Relaxed crystal structures

CdTeSe (P213), relaxed in r2SCAN:
{"group": "P2_13", "cell": {"a": 6.952}, "sites": [["Cd", "4a", 0.9873, 0.9873, 0.9873], ["Se", "4a", 0.3954, 0.3954, 0.3954], ["Te", "4a", 0.6083, 0.6083, 0.6083]]}

Te2Se (C2), relaxed in r2SCAN:
{"group": "C2", "cell": {"a": 7.705, "b": 4.637, "c": 5.6, "beta": 91.35}, "sites": [["Se", "2a", 0, 0.245, 0], ["Te", "4c", 0.1287, 0.8962, 0.3269]]}

Te2Se (P2/c), relaxed in r2SCAN:
{"group": "P2/c", "cell": {"a": 5.439, "b": 4.48, "c": 8.969, "beta": 80.73}, "sites": [["Se", "2e", 0, -0.0602, 0.25], ["Te", "4g", 0.2983, 0.5904, 0.3636]]}

TeSe2 (P2/c), relaxed in r2SCAN:
{"group": "P2/c", "cell": {"a": 5.209, "b": 4.289, "c": 9.118, "beta": 77.94}, "sites": [["Te", "2e", 0, 0.9401, 0.25], ["Se", "4g", 0.3119, 0.566, 0.3497]]}

Te2Se (P21/c), relaxed in r2SCAN:
{"group": "P2_1/c", "cell": {"a": 5.517, "b": 4.59, "c": 16.542, "beta": 85.63}, "sites": [["Se", "4e", 0.0302, 0.9134, 0.1318], ["Te", "4e", 0.3384, 0.5569, 0.1927], ["Te", "4e", 0.7152, 0.5756, 0.0719]]}

Te2Se (P21212), relaxed in r2SCAN:
{"group": "P2_12_12", "cell": {"a": 5.385, "b": 9.401, "c": 4.378}, "sites": [["Se", "2a", 0, 0, 0.8124], ["Te", "4c", 0.3278, 0.1082, 0.4477]]}

Te8Se (C2), relaxed in r2SCAN:
{"group": "C2", "cell": {"a": 14.005, "b": 4.644, "c": 9.891, "beta": 91.62}, "sites": [["Se", "2a", 0, 0.245, 0], ["Te", "4c", 0.149, 0.9117, 0.9781], ["Te", "4c", 0.176, 0.9106, 0.6964], ["Te", "4c", 0.3296, 0.2964, 0.6641], ["Te", "4c", 0.4844, 0.9117, 0.6391]]}

Te2Se (P2/c), relaxed in r2SCANh:
{"group": "P2/c", "cell": {"a": 5.403, "b": 4.563, "c": 8.986, "beta": 80.78}, "sites": [["Se", "2e", 0, 0.9326, 0.25], ["Te", "4g", 0.2977, 0.5912, 0.3624]]}

Te5Se (P2/c), relaxed in r2SCAN:
{"group": "P2/c", "cell": {"a": 11.126, "b": 4.464, "c": 9.205, "beta": 80.03}, "sites": [["Se", "2e", 0, 0.9459, 0.25], ["Te", "2f", 0.5, 0.9722, 0.25], ["Te", "4g", 0.1413, 0.6037, 0.3696], ["Te", "4g", 0.3391, 0.5751, 0.1439]]}

Te5Se (C2/c), relaxed in r2SCAN:
{"group": "C2/c", "cell": {"a": 11.14, "b": 8.989, "c": 9.25, "beta": 79.69}, "sites": [["Se", "4e", 0, 0.4681, 0.25], ["Te", "4e", 0, 0.9897, 0.25], ["Te", "8f", 0.1467, 0.2984, 0.3616], ["Te", "8f", 0.3454, 0.2938, 0.1375]]}

Te7Se2 (P2/c), relaxed in r2SCAN:
{"group": "P2/c", "cell": {"a": 16.565, "b": 4.466, "c": 9.131, "beta": 80.25}, "sites": [["Te", "2e", 0, 0.9765, 0.25], ["Te", "4g", 0.1079, 0.579, 0.3579], ["Te", "4g", 0.2406, 0.6007, 0.131], ["Se", "4g", 0.3363, 0.9433, 0.2494], ["Te", "4g", 0.4336, 0.5939, 0.3624]]}
